Relaxed structures from a DFT study of the gas-phase reaction Si(CH3)3(OCH3) + Si(OH)(OSiH3)3 → Si(CH3)3(OSi(OSiH3)3) + CH3OH; second reactant: a molecular model of a lone silanol, surface modeled: silica

They can include metastable forms and fragments. Learned potentials proposed many of the starting structures.

The products' complex (4 C, 22 H, 5 O and 5 Si atoms, singlet), relaxed in ωB97X-D3(BJ):
36
pbc="F F F"
C -2.99 1.176 -1.982
H -3.042 0.366 -2.731
H -3.931 1.197 -1.405
H -2.884 2.134 -2.511
O -1.86 1.039 -1.138
Si 0.111 -2.067 0.616
C -1.25 -2.995 -0.258
H -1.026 -4.072 -0.306
H -2.212 -2.874 0.266
H -1.37 -2.63 -1.291
C 1.718 -2.221 -0.317
H 2.047 -3.273 -0.342
H 2.517 -1.631 0.157
H 1.609 -1.877 -1.357
C 0.309 -2.636 2.377
H 0.618 -3.692 2.421
H -0.636 -2.532 2.934
H 1.074 -2.031 2.889
O -0.367 -0.47 0.627
H -1.889 0.206 -0.648
Si 0.474 0.916 0.721
O 1.716 0.694 1.748
Si 3.281 1.194 1.742
H 3.369 2.645 1.44
H 4.058 0.435 0.728
H 3.845 0.927 3.088
O -0.468 2.094 1.289
Si -1.538 3.233 0.786
H -1.409 4.373 1.73
H -1.23 3.717 -0.582
H -2.932 2.732 0.859
O 1.11 1.312 -0.719
Si 0.824 1.184 -2.33
H 0.212 -0.125 -2.674
H -0.011 2.298 -2.835
H 2.154 1.255 -2.991

The reactants' complex (4 C, 22 H, 5 O and 5 Si atoms, singlet), relaxed in ωB97X-D3(BJ):
36
pbc="F F F"
C 2.383 -0.7 1.334
H 2.767 -0.613 0.304
H 3.181 -0.413 2.04
H 2.114 -1.752 1.51
O 1.226 0.101 1.528
Si 1.18 1.711 1.062
C 1.415 1.839 -0.783
H 0.598 1.33 -1.316
H 2.373 1.406 -1.112
H 1.409 2.898 -1.09
C 2.539 2.635 1.947
H 2.489 3.71 1.709
H 3.537 2.277 1.648
H 2.448 2.526 3.04
C -0.508 2.296 1.574
H -0.678 3.333 1.242
H -0.627 2.261 2.668
H -1.289 1.663 1.126
O -1.024 -1.376 1.091
H -0.267 -0.856 1.434
Si -1.125 -1.425 -0.524
O 0.319 -1.787 -1.176
Si 1.14 -1.597 -2.58
H 0.524 -0.534 -3.414
H 1.146 -2.876 -3.333
H 2.54 -1.219 -2.256
O -1.584 -0.003 -1.177
Si -3.011 0.761 -1.449
H -3.599 0.31 -2.735
H -2.74 2.218 -1.513
H -3.968 0.483 -0.346
O -2.241 -2.541 -0.904
Si -2.991 -3.742 -0.064
H -3.761 -4.552 -1.041
H -1.993 -4.605 0.616
H -3.92 -3.167 0.941
